Relaxed structures: P-4m2 Si3Ge(210) [diamond structure (310)] on I-42d CdSiAs2(110)

2 cells of Si3Ge(210) on 2 of CdSiAs2(110), with [1-20] along [1-10]; the film is strained by −0.7% and −3.5% in the plane and +1.6% along its normal. The learned potential PET-MAD placed the film on the substrate, for up to three pairs of terminations. DFT then relaxed up to 6 Å on each side of the interface, with the rest of the substrate held and the rest of the film rigid, and the same atoms of each slab alone.

The interface (As44Cd22Ge26H12Si100), relaxed in r2SCAN+rVV10:
204
Lattice="5.0663 6.6295 0 -8.675 6.6295 0 0 0 60.48" pbc="T T F"
As -4.194 6.015 7.013
As 2.677 6.015 7.013
As -0.189 2.437 7.508
As -1.994 9.067 7.508
Cd -4.653 3.59 7.908
Cd 2.218 3.59 7.908
Si -2.309 6.768 7.964
Si 4.561 6.768 7.964
As -0.794 5.722 9.394
As -2.598 12.351 9.394
Cd -5.139 6.607 9.482
Cd 1.731 6.607 9.482
Si -0.937 3.349 9.552
Si -2.742 9.979 9.552
As -3.169 2.596 9.812
As -4.973 9.225 9.812
As 0.249 2.643 11.501
As -1.556 9.272 11.501
Si 2.505 3.314 11.698
Cd -8.656 6.646 11.688
Cd -1.786 6.646 11.688
Si 0.701 9.943 11.698
As -4.251 5.673 11.829
As 2.62 5.673 11.829
As -5.16 8.982 13.593
As 1.711 8.982 13.593
Cd -0.902 3.315 13.762
Si -5.24 6.63 13.762
Si 1.631 6.63 13.762
Cd -2.706 9.944 13.762
As -7.488 5.935 13.931
As -0.618 5.935 13.931
As -4.053 5.935 15.679
As 2.818 5.935 15.679
Si 0 0 15.848
Cd -4.337 3.315 15.848
Cd 2.533 3.315 15.848
Si -1.804 6.63 15.848
As 0.08 2.352 16.017
As -1.724 8.982 16.017
As -0.822 5.667 17.765
As -2.627 12.296 17.765
Si -0.902 3.315 17.934
Cd -5.24 6.63 17.934
Cd 1.631 6.63 17.934
Si -2.706 9.944 17.934
As -3.151 2.62 18.102
As -4.955 9.249 18.102
As 0.285 2.62 19.851
As -1.52 9.249 19.851
Cd 0 0 20.02
Si -4.337 3.315 20.02
Si 2.533 3.315 20.02
Cd -1.804 6.63 20.02
As -4.258 5.667 20.188
As 2.613 5.667 20.188
As -5.16 8.982 21.937
As 1.711 8.982 21.937
Cd -0.902 3.315 22.106
Si -5.24 6.63 22.106
Si 1.631 6.63 22.106
Cd -2.706 9.944 22.106
As -7.488 5.935 22.274
As -0.618 5.935 22.274
As 2.836 5.915 23.981
As -4.103 5.969 24.084
Cd 0.651 9.999 24.132
Si 0.018 0.038 24.189
Cd 2.515 3.29 24.21
Si -1.824 6.531 24.209
As -1.718 8.887 24.304
As 0.032 2.398 24.453
Cd 1.446 6.907 25.936
As -2.489 12.261 25.978
As -0.913 5.696 26.236
Si -2.67 9.941 26.156
Si -0.947 3.276 26.45
As -3.26 2.854 26.513
Cd -5.171 6.705 26.481
As -4.938 9.314 26.472
As 2.612 5.927 28.033
As -1.629 9.214 28.138
As 0.502 2.305 28.224
Si 2.557 3.609 28.346
Cd -2.27 6.593 28.377
Cd -3.405 12.858 28.373
Si 0.794 9.289 28.641
As -4.725 6.321 29.282
Si 1.441 7.205 29.627
Si -2.673 10.775 29.639
Ge -0.632 6.368 30.341
Ge -4.823 10.002 30.337
Si -4.279 4.273 30.36
Si -0.103 2.064 30.594
Si 3.1 7.309 31.241
Si -4.858 7.808 31.163
Si -1.236 10.319 31.384
Si -0.459 4.278 31.452
Si 3.19 5.017 32.011
Ge -7.054 7.529 31.989
Si -1.205 8.047 32.063
Ge -2.691 4.092 32.169
Si -6.923 5.29 32.988
Si -3.326 7.686 32.965
Si 1.144 4.449 33.088
Si 2.441 8.554 33.095
Si 1.132 2.272 33.896
Si -3.286 5.575 33.911
Ge 0.306 8.028 33.902
Ge -3.98 11.393 33.854
Si -3.864 9.188 34.726
Si -0.993 1.769 34.774
Si -5.383 5.086 34.769
Si 0.482 5.877 34.803
Ge -1.664 5.397 35.644
Ge -6.002 8.712 35.644
Si 4.101 6.222 35.65
Si -0.236 9.537 35.65
Si -1.541 3.209 36.529
Si 2.018 5.721 36.535
Si -5.879 6.524 36.529
Si -2.32 9.036 36.535
Si 2.075 3.57 37.408
Si -2.263 6.885 37.408
Ge 1.375 9.375 37.402
Ge -2.962 12.69 37.402
Si -0.009 3.069 38.293
Si -4.346 6.384 38.293
Si 1.499 7.187 38.287
Si -2.839 10.502 38.287
Si 0.048 0.918 39.166
Si -4.289 4.233 39.166
Ge -0.651 6.723 39.16
Ge -4.989 10.038 39.16
Si -0.528 4.535 40.045
Si -4.865 7.85 40.045
Si 3.031 7.047 40.051
Si -1.307 10.361 40.051
Ge -2.678 4.071 40.917
Si 3.088 4.896 40.924
Ge -7.015 7.386 40.917
Si -1.249 8.211 40.924
Si 1.004 4.395 41.809
Si -3.333 7.71 41.809
Si 2.512 8.513 41.803
Si -1.826 11.828 41.803
Si 1.062 2.244 42.682
Si -3.276 5.559 42.682
Ge 0.362 8.049 42.675
Ge -3.975 11.364 42.675
Si -1.022 1.743 43.566
Si -5.36 5.058 43.566
Si 0.485 5.861 43.561
Si -3.852 9.176 43.561
Ge -1.664 5.397 44.433
Si 4.101 6.222 44.439
Ge -6.002 8.712 44.433
Si -0.236 9.537 44.439
Si -1.541 3.209 45.319
Si 2.018 5.721 45.324
Si -5.879 6.524 45.319
Si -2.32 9.036 45.324
Si 2.075 3.57 46.197
Si -2.263 6.885 46.197
Ge 1.375 9.375 46.191
Ge -2.962 12.69 46.191
Si -0.014 3.051 47.072
Si -4.352 6.366 47.072
Si 1.474 7.18 47.074
Si -2.863 10.495 47.074
Si 0.034 0.905 47.959
Si -4.303 4.22 47.959
Ge -0.66 6.688 47.95
Ge -4.998 10.003 47.95
Si -0.593 4.491 48.815
Si 3.01 7.025 48.837
Si -4.931 7.806 48.815
Si -1.328 10.339 48.837
Ge -2.728 4 49.724
Si 3.085 4.872 49.691
Ge -7.066 7.315 49.724
Si -1.253 8.187 49.691
Si 0.998 4.308 50.498
Si -3.339 7.623 50.498
Si 2.453 8.442 50.62
Si -1.885 11.757 50.62
Si 1.064 2.208 51.462
Si -3.274 5.522 51.462
Ge 0.279 8.133 51.495
Ge -4.058 11.447 51.495
H 0.63 5.23 51.602
H -3.708 8.545 51.602
Si -1.078 2.065 52.376
Si -5.416 5.38 52.376
H 4.329 6.007 52.398
H 0.086 6.919 52.388
H -0.008 9.321 52.398
H -4.252 10.233 52.388
H -2.211 5.509 52.509
H -6.549 8.824 52.509
H -1.346 3.404 52.972
H -5.684 6.718 52.972
H -1.261 1.082 53.472
H -5.598 4.397 53.472

The strained slab of P-4m2 Si3Ge(210) [diamond structure (310)] alone (Ge26H12Si78), relaxed in r2SCAN+rVV10:
116
Lattice="5.0663 6.6295 0 -8.675 6.6295 0 0 0 38.4" pbc="T T F"
Si -2.92 11.182 7.173
Ge -1.035 6.831 7.377
Si -4.107 3.672 7.755
Si 1.02 8.009 7.822
Si -8.522 6.535 8.264
Ge -4.581 9.985 8.287
Si -4.693 7.605 8.478
Si -1.225 10.396 8.68
Si 3.011 7.127 8.758
Si -0.643 5.158 9.007
Ge -2.658 4.106 9.596
Si 2.991 4.946 9.644
Ge -6.832 7.453 9.621
Si -1.301 8.179 9.555
Si -3.397 7.718 10.479
Si -1.749 11.827 10.507
Si -2.474 1.945 10.569
Si 0.941 4.454 10.585
Ge 0.361 8.119 11.318
Si 1.062 2.247 11.38
Si -3.281 5.578 11.396
Ge -3.946 11.377 11.356
Si -0.989 1.736 12.327
Si -5.349 5.052 12.312
Si 0.451 5.958 12.308
Si -3.87 9.179 12.255
Ge -1.675 5.392 13.15
Ge -6.012 8.707 13.15
Si 4.091 6.216 13.156
Si -0.246 9.531 13.156
Si -1.551 3.204 14.035
Si 2.007 5.716 14.041
Si -5.889 6.519 14.035
Si -2.33 9.03 14.041
Si 2.065 3.565 14.914
Si -2.273 6.88 14.914
Ge 1.365 9.37 14.907
Ge -2.972 12.685 14.907
Si -0.019 3.064 15.799
Si -4.357 6.379 15.799
Si 1.488 7.182 15.793
Si -2.849 10.497 15.793
Si 0.038 0.913 16.672
Si -4.299 4.228 16.672
Ge -0.661 6.718 16.665
Ge -4.999 10.033 16.665
Si -0.538 4.53 17.551
Si 3.021 7.042 17.556
Si -4.876 7.845 17.551
Si -1.317 10.356 17.556
Ge -2.688 4.066 18.423
Si 3.078 4.891 18.429
Ge -7.025 7.381 18.423
Si -1.259 8.205 18.429
Si 0.994 4.39 19.314
Si -3.343 7.704 19.314
Si 2.502 8.508 19.308
Si -1.836 11.822 19.308
Si 1.052 2.239 20.187
Si -3.286 5.554 20.187
Ge 0.352 8.044 20.181
Ge -3.985 11.359 20.181
Si -1.032 1.738 21.072
Si -5.37 5.053 21.072
Si 0.475 5.856 21.066
Si -3.862 9.171 21.066
Ge -1.675 5.392 21.939
Si 4.091 6.216 21.945
Ge -6.012 8.707 21.939
Si -0.246 9.531 21.945
Si -1.551 3.204 22.824
Si 2.007 5.716 22.83
Si -5.889 6.519 22.824
Si -2.33 9.03 22.83
Si 2.065 3.565 23.703
Si -2.273 6.88 23.703
Ge 1.365 9.37 23.696
Ge -2.972 12.685 23.696
Si -0.024 3.046 24.578
Si -4.362 6.361 24.578
Si 1.464 7.175 24.58
Si -2.873 10.489 24.58
Si 0.024 0.9 25.465
Si -4.313 4.215 25.465
Ge -0.67 6.683 25.456
Ge -5.008 9.997 25.456
Si -0.603 4.486 26.321
Si 3 7.019 26.342
Si -4.941 7.8 26.321
Si -1.338 10.334 26.342
Ge -2.738 3.995 27.229
Si 3.075 4.867 27.197
Ge -7.076 7.31 27.229
Si -1.263 8.182 27.197
Si 0.988 4.303 28.004
Si -3.349 7.617 28.004
Si 2.442 8.437 28.125
Si -1.895 11.752 28.125
Si 1.054 2.202 28.968
Si -3.284 5.517 28.968
Ge 0.269 8.127 29.001
Ge -4.069 11.442 29.001
H 0.619 5.225 29.107
H -3.718 8.54 29.107
Si -1.088 2.06 29.882
Si -5.426 5.375 29.882
H 4.319 6.002 29.904
H 0.076 6.913 29.893
H -0.018 9.316 29.904
H -4.262 10.228 29.893
H -2.221 5.504 30.015
H -6.559 8.819 30.015
H -1.357 3.398 30.477
H -5.694 6.713 30.477
H -1.271 1.077 30.978
H -5.608 4.391 30.978
